Relaxed surfaces of SiBe2Te4 (I-4)

Miller indices refer to the conventional cell with roughly a = 5.6 Å, c = 11.0 Å. A slab's termination, or an adsorbate's site, needn't be the most stable one. Unless it was free, the lattice is the bulk crystal's, which may come from another functional.

A (112) slab (8 Be, 4 Si and 16 Te atoms), relaxed in r2SCAN+rVV10 with the first 14 atoms held:
28
Lattice="6.9553 0 0 0 7.9818 0 0 0 24.9783" pbc="T T F"
Te 1.167 2.032 10.399
Te 1.105 5.95 10.487
Te 4.781 7.928 10.515
Te 4.739 4.045 10.576
Si 2.375 0 11.311
Be 5.853 1.995 11.311
Be 2.375 3.991 11.311
Te 5.832 6.023 13.667
Te 2.449 0.054 13.844
Te 5.77 1.959 13.755
Te 2.491 3.937 13.784
Be 0.086 0 14.58
Si 0.086 3.991 14.58
Be 3.563 5.986 14.58
Te 3.852 1.905 6.88
Te 6.862 4.522 6.888
Te 6.796 7.36 6.859
Te 3.401 5.991 7.075
Si 4.612 3.962 8.036
Be 4.679 7.896 8.044
Be 1.347 6.047 8.181
Te 3.501 5.891 17.036
Te 0.169 7.794 17.01
Te 0.14 3.981 17.145
Te 3.545 1.858 17.221
Be 4.701 3.875 17.236
Be 1.21 1.86 17.285
Si 4.844 7.782 18.327

A (103) slab (8 Be, 4 Si and 16 Te atoms), relaxed in r2SCAN+rVV10 with the first 12 atoms held:
28
Lattice="5.644 0 0 -2.822 10.204 0 0 0 26.1816" pbc="T T F"
Be 2.822 4.019 10.742
Te 1.399 5.981 11.246
Be 2.822 7.95 11.53
Te 1.347 9.876 11.843
Si 0 1.677 12.318
Te 4.245 3.746 12.75
Te -1.347 7.515 13.432
Be 0 9.54 13.893
Te 1.399 1.299 14.397
Be 2.822 3.268 14.681
Te 1.347 5.193 14.994
Si 2.822 7.199 15.468
Te 1.285 6.819 7.08
Te 4.319 0.599 7.646
Be 2.36 8.701 8.094
Te 4.128 4.33 8.678
Be -0.297 2.269 8.795
Si 0 6.344 9.111
Te -1.382 8.441 9.637
Te 1.528 1.955 10.319
Te 1.495 9.326 15.91
Te 4.309 2.813 16.599
Be 0.022 4.913 17.05
Be -0.239 8.876 17.404
Te -1.45 6.831 17.619
Si 2.412 2.58 18.182
Te 1.588 0.365 18.733
Te 1.196 4.407 19.178

A (001) slab (12 Be, 6 Si and 24 Te atoms), relaxed in r2SCAN+rVV10 with the first 24 atoms held:
42
Lattice="5.644 0 0 0 11.288 0 0 0 31.3493" pbc="T T F"
Te 4.221 1.347 11.492
Te 1.423 4.297 11.492
Te 4.221 6.991 11.492
Te 1.423 9.941 11.492
Be 0 2.822 12.826
Be 0 8.466 12.826
Te 1.475 1.399 14.161
Te 4.169 4.245 14.161
Te 1.475 7.043 14.161
Te 4.169 9.889 14.161
Si 0 0 15.675
Be 2.822 2.822 15.675
Si 0 5.644 15.675
Be 2.822 8.466 15.675
Te 4.245 1.475 17.188
Te 1.399 4.169 17.188
Te 4.245 7.119 17.188
Te 1.399 9.813 17.188
Be 2.822 0 18.523
Be 2.822 5.644 18.523
Te 1.347 1.423 19.857
Te 4.297 4.221 19.857
Te 1.347 7.067 19.857
Te 4.297 9.865 19.857
Te 4.285 4.268 8.395
Te 1.355 7.021 8.397
Te 1.422 1.405 8.489
Te 4.218 9.884 8.489
Be 2.821 0.002 9.766
Si 2.871 2.972 9.908
Be 5.643 5.642 9.901
Si 2.772 8.316 9.908
Be 5.643 0 9.976
Be 5.615 0.156 21.419
Be 0.029 5.487 21.419
Si 2.823 8.465 21.396
Si 2.822 2.822 21.476
Be 0.001 8.463 21.579
Te 4.232 1.384 22.941
Te 1.411 4.258 22.942
Te 4.27 7.037 22.874
Te 1.373 9.892 22.873

A (105) slab (10 Be, 5 Si and 20 Te atoms), relaxed in r2SCAN+rVV10 with the first 14 atoms held:
35
Lattice="5.644 0 0 -2.822 15.2164 0 0 0 25.4903" pbc="T T F"
Te 1.399 3.464 11.013
Si 2.822 14.248 11.17
Te -1.347 9.745 11.356
Be 2.822 5.331 11.698
Te 4.245 0.966 12.022
Be 0 11.631 12.227
Te 1.347 7.15 12.403
Te -1.423 13.447 13.126
Si 2.822 9.014 13.283
Te 4.297 4.511 13.469
Be 2.822 0.098 13.811
Te 1.423 10.949 14.135
Be 0 6.398 14.34
Te 1.347 1.917 14.516
Te 1.292 5.207 7.063
Te 4.196 2.456 8.173
Be 2.349 6.879 8.423
Te 1.5 9.028 8.358
Si -0.042 4.446 8.964
Te -1.456 15.089 9.209
Be -0.015 1.7 9.902
Te 4.19 6.312 9.94
Be 2.502 10.35 9.909
Be 2.835 1.695 10.083
Te 1.303 12.415 10.233
Te -1.484 8.192 15.29
Si 2.789 3.845 15.481
Be -0.286 10.215 15.558
Te 1.426 14.423 15.558
Te 1.31 5.675 16.261
Be -0.122 1.296 16.42
Si -0.499 13.903 17.07
Te -1.224 11.581 17.226
Te 4.171 3.025 17.365
Te 1.062 0.245 18.369

A (213) slab (10 Be, 5 Si and 20 Te atoms), relaxed in r2SCAN+rVV10 with the first 13 atoms held:
35
Lattice="6.9553 0 0 2.2899 12.4108 0 0 0 24.5246" pbc="T T F"
Si 4.665 10.689 10.563
Te 4.739 2.374 10.918
Be 5.853 0.203 11.088
Te 1.105 4.235 11.334
Be 2.375 2.128 11.614
Te 4.781 6.136 11.883
Te 8.122 8.179 12.32
Si 2.375 5.978 12.665
Te 4.739 10.074 13.02
Be 5.853 7.903 13.19
Te 8.06 11.935 13.436
Be 2.375 9.828 13.716
Te 2.491 1.425 13.985
Te 3.968 1.539 7.014
Te 6.887 4.167 7.5
Te 3.383 5.516 8.125
Te 6.826 6.898 8.405
Si 4.669 3.381 8.471
Te 3.606 9.126 8.974
Be 4.049 0.656 9.155
Be 1.339 5.199 9.224
Be 4.631 7.022 9.589
Te 7.08 10.89 9.707
Te 1.215 0.532 10.137
Te 5.794 3.438 14.561
Be 3.456 3.358 14.816
Si 7.049 1.222 14.879
Te 2.425 5.446 15.179
Be 6.991 5.345 15.253
Te 5.767 7.289 15.553
Te 2.461 9.202 16.037
Be 3.66 11.085 16.813
Te 5.952 11.207 16.871
Te 0.304 0.788 17.253
Si 7.066 8.942 17.26

A (114) slab (10 Be, 5 Si and 20 Te atoms), relaxed in r2SCAN+rVV10 with the first 11 atoms held:
35
Lattice="7.9818 0 0 3.9909 9.806 0 0 0 25.956" pbc="T T F"
Te 3.937 9.092 10.806
Te 6.023 2.447 11.829
Te 1.959 2.534 11.767
Be 1.995 0.091 11.871
Si 3.991 3.37 13.03
Be 7.982 3.37 13.03
Te 7.928 5.843 13.124
Te 4.045 5.903 13.082
Te 6.023 9.004 14.148
Te 9.94 9.092 14.085
Be 9.977 6.649 14.189
Te 6.142 9.601 7.09
Te 10.043 8.708 7.211
Te 4.686 2.439 7.998
Te 7.481 2.545 8.109
Si 3.993 9.787 8.318
Be 4.225 0.018 8.394
Te 5.943 5.918 9.412
Te 10 5.654 9.522
Be 5.926 3.56 9.733
Be 3.931 6.625 10.672
Si 8.042 6.625 10.667
Te 8.068 9.162 10.834
Si 7.922 0.164 15.322
Be 4.106 0.139 15.37
Te 8.159 2.695 15.449
Te 3.982 2.606 15.476
Be 6.066 3.65 15.854
Te 10.027 5.732 16.489
Be 6.255 8.361 16.631
Te 6.087 5.768 17.023
Be 3.991 6.864 17.111
Te 4.209 9.146 17.722
Te 8.133 9.317 17.727
Si 8.396 6.76 18.261

A (121) slab (10 Be, 5 Si and 20 Te atoms), relaxed in r2SCAN+rVV10 with the first 12 atoms held:
35
Lattice="6.9553 0 0 -0.0855 10.5867 0 0 0 26.2754" pbc="T T F"
Te 2.364 2.206 11.525
Be 0 1.504 11.752
Te 1.081 6.143 12.059
Be 5.768 5.284 12.369
Te 0.03 9.781 12.635
Si 4.58 9.064 12.985
Te 5.685 3.006 13.256
Te 4.654 6.738 13.989
Be 2.29 6.036 14.217
Te 3.457 0.088 14.523
Be 1.102 9.816 14.833
Te 2.406 3.726 15.099
Te 3.144 8.157 7.289
Te 2.478 0.264 7.744
Si 6.617 10.505 7.741
Be 1.28 6.953 8.128
Te 1.255 4.594 8.207
Te 6.697 8.326 9.169
Be 4.417 7.63 9.394
Te 5.822 1.606 9.602
Be 3.584 0.721 9.937
Te 4.653 5.29 10.148
Si 2.258 4.523 10.476
Te 3.217 9.101 10.925
Si 0.043 2.944 15.362
Te 1.113 7.55 15.824
Te 0.002 0.663 16.447
Be 4.522 0.248 16.69
Te 6.458 4.456 17.297
Si 3.068 7.338 17.35
Be 2.013 3.665 17.498
Te 4.704 8.856 18.127
Be 4.482 3.669 18.238
Te 3.292 1.715 18.355
Te 2.93 5.418 18.943

A (211) slab (10 Be, 5 Si and 20 Te atoms), relaxed in r2SCAN+rVV10 with the first 13 atoms held:
35
Lattice="6.9553 0 0 0.0855 10.5867 0 0 0 26.3436" pbc="T T F"
Te 4.677 9.743 11.154
Be 5.853 5.303 11.443
Te 3.584 6.134 11.821
Si 4.665 1.523 12.059
Te 2.26 2.28 12.309
Te 1.356 9.108 12.951
Be 2.375 4.55 13.291
Te 6.967 5.211 13.618
Be 1.188 0.771 13.907
Te 5.874 1.602 14.285
Si 0.086 7.578 14.523
Te 4.635 8.335 14.773
Te 3.646 4.576 15.416
Te 4.548 0.899 7.439
Te 3.676 7.679 8.028
Si 6.931 1.754 8.246
Te 2.184 4.105 8.158
Be 3.958 2.787 8.717
Be 3.611 9.896 9.005
Te 1.181 10.214 9.031
Si 2.418 6.189 9.562
Te 6.899 6.803 9.811
Te 5.749 3.097 10.357
Be 6.998 9.045 10.846
Be 4.791 10.586 15.825
Te 2.311 0.668 16.139
Be 3.589 6.779 16.42
Te 1.285 7.645 16.767
Si 2.455 3.053 16.996
Te 0.08 3.749 17.481
Be 6.694 6.059 17.683
Te 5.887 10.467 17.947
Be 5.504 2.134 18.315
Te 4.652 6.731 18.592
Te 3.67 3.351 19.177

A (101) slab (12 Be, 6 Si and 24 Te atoms), relaxed in r2SCAN+rVV10 with the first 20 atoms held:
42
Lattice="6.9553 0 0 -2.3755 10.3171 0 0 0 30.0354" pbc="T T F"
Te 0.074 4.612 11.652
Te 2.364 9.77 11.652
Be 4.665 4.104 12.187
Be 0 9.263 12.187
Te 1.105 0.983 12.791
Te 3.395 6.142 12.791
Te 4.781 2.496 14.066
Te 0.116 7.654 14.066
Si 2.375 2.033 14.716
Si 4.665 7.192 14.716
Te 1.167 4.184 15.298
Te 3.457 9.342 15.298
Be 5.853 3.577 15.98
Be 1.188 8.735 15.98
Te 2.449 0.47 16.71
Te 4.739 5.628 16.71
Be 2.375 5.121 17.245
Be -2.29 10.279 17.245
Te 5.77 2 17.848
Te 1.105 7.158 17.848
Te 3.671 0.215 7.704
Te 0.247 1.546 9.023
Te 2.32 6.76 8.953
Be 1.315 8.902 9.367
Si 4.833 1.189 9.638
Si -0.08 6.028 9.577
Te 3.528 3.285 10.238
Te -1.16 8.333 10.18
Be 1.281 2.565 10.933
Be 3.488 7.681 10.917
Te 2.493 3.482 19.054
Te 4.769 8.713 19.081
Si 2.354 8.358 19.732
Si 0.117 2.944 19.828
Te 3.544 0.049 20.549
Te -1.144 5.068 20.474
Be 3.46 4.946 20.602
Be -1.177 9.793 21.005
Te 0.267 1.555 21.831
Be 0.064 6.618 21.766
Te 2.478 6.742 21.774
Te -1.045 8.284 22.871
